Relaxed point defects in HfTa2W3N3 (Pmmn)

Each is one defect in a periodic cell, named by the atoms that it adds and removes. Nearby atoms may have rearranged, and its site needn't be the most stable one. Unless it was free, the lattice is the bulk crystal's, which may come from another functional.

One Ta vacancy (Hf8N24Ta15W24), relaxed in r2SCAN:
71
Lattice="0 6.2214 7.8419 0 6.2214 -7.8419 -9.3425 -6.2214 0" pbc="T T T"
N -5.447 2.422 -6.851
N -2.322 5.445 -6.846
Hf -6.913 0.778 -6.593
Ta -3.901 3.82 -6.535
W -8.573 -0.769 -4.666
W -8.573 2.324 -4.666
W -5.405 2.333 -4.672
W -2.348 2.327 -4.676
W -2.335 5.442 -4.675
W -7 0.778 -3.189
W -3.914 0.778 -3.19
W -6.997 3.882 -3.175
W -3.917 3.893 -3.192
W -0.759 3.889 -3.186
W -3.916 6.999 -3.225
W -0.757 6.999 -3.184
Ta -8.544 -3.885 -1.316
Ta -8.58 -0.779 -1.316
Ta -5.459 -0.787 -1.306
Ta -8.58 2.334 -1.316
Ta -5.459 2.343 -1.306
Hf -2.329 2.341 -1.259
Ta -8.544 5.44 -1.316
Ta -5.427 5.467 -1.252
Hf -2.368 5.466 -1.194
Hf -2.368 8.532 -1.194
N -3.95 6.999 -1.058
N -7.02 -2.32 -1
N -7.015 0.778 -1.008
N -3.949 0.778 -0.975
N -0.712 0.778 -0.972
N -7.02 3.875 -1
N -3.948 3.88 -0.97
N -0.715 3.884 -0.968
N -0.736 6.999 -0.968
N -0.715 10.114 -0.968
N -8.585 -3.902 0.957
N -8.657 -0.767 0.961
N -5.396 -0.769 0.964
N -8.657 2.322 0.961
N -5.396 2.325 0.964
N -2.322 2.332 0.996
N -5.447 5.355 0.991
N -2.28 5.373 1.037
N -8.585 5.458 0.957
N -2.28 8.625 1.037
Hf -7.024 -2.312 1.269
Hf -7.032 0.778 1.26
Ta -3.883 0.778 1.307
Ta -0.75 0.778 1.303
Hf -7.024 3.868 1.269
Ta -0.767 3.867 1.324
Ta -3.901 3.957 1.306
Ta -0.855 6.999 1.313
Ta -0.767 10.131 1.324
W -8.596 -0.771 3.179
W -5.427 -0.78 3.174
W -8.596 2.327 3.179
W -5.427 2.335 3.174
W -2.335 2.335 3.167
W -5.405 5.444 3.169
W -2.348 5.45 3.166
W -3.917 3.884 4.649
W -7.006 0.778 4.668
W -6.997 3.894 4.667
W -0.759 3.887 4.656
W -0.757 6.999 4.651
Ta -5.427 2.31 6.59
Hf -2.329 5.436 6.583
N -7.002 0.778 6.84
N -3.948 3.897 6.872
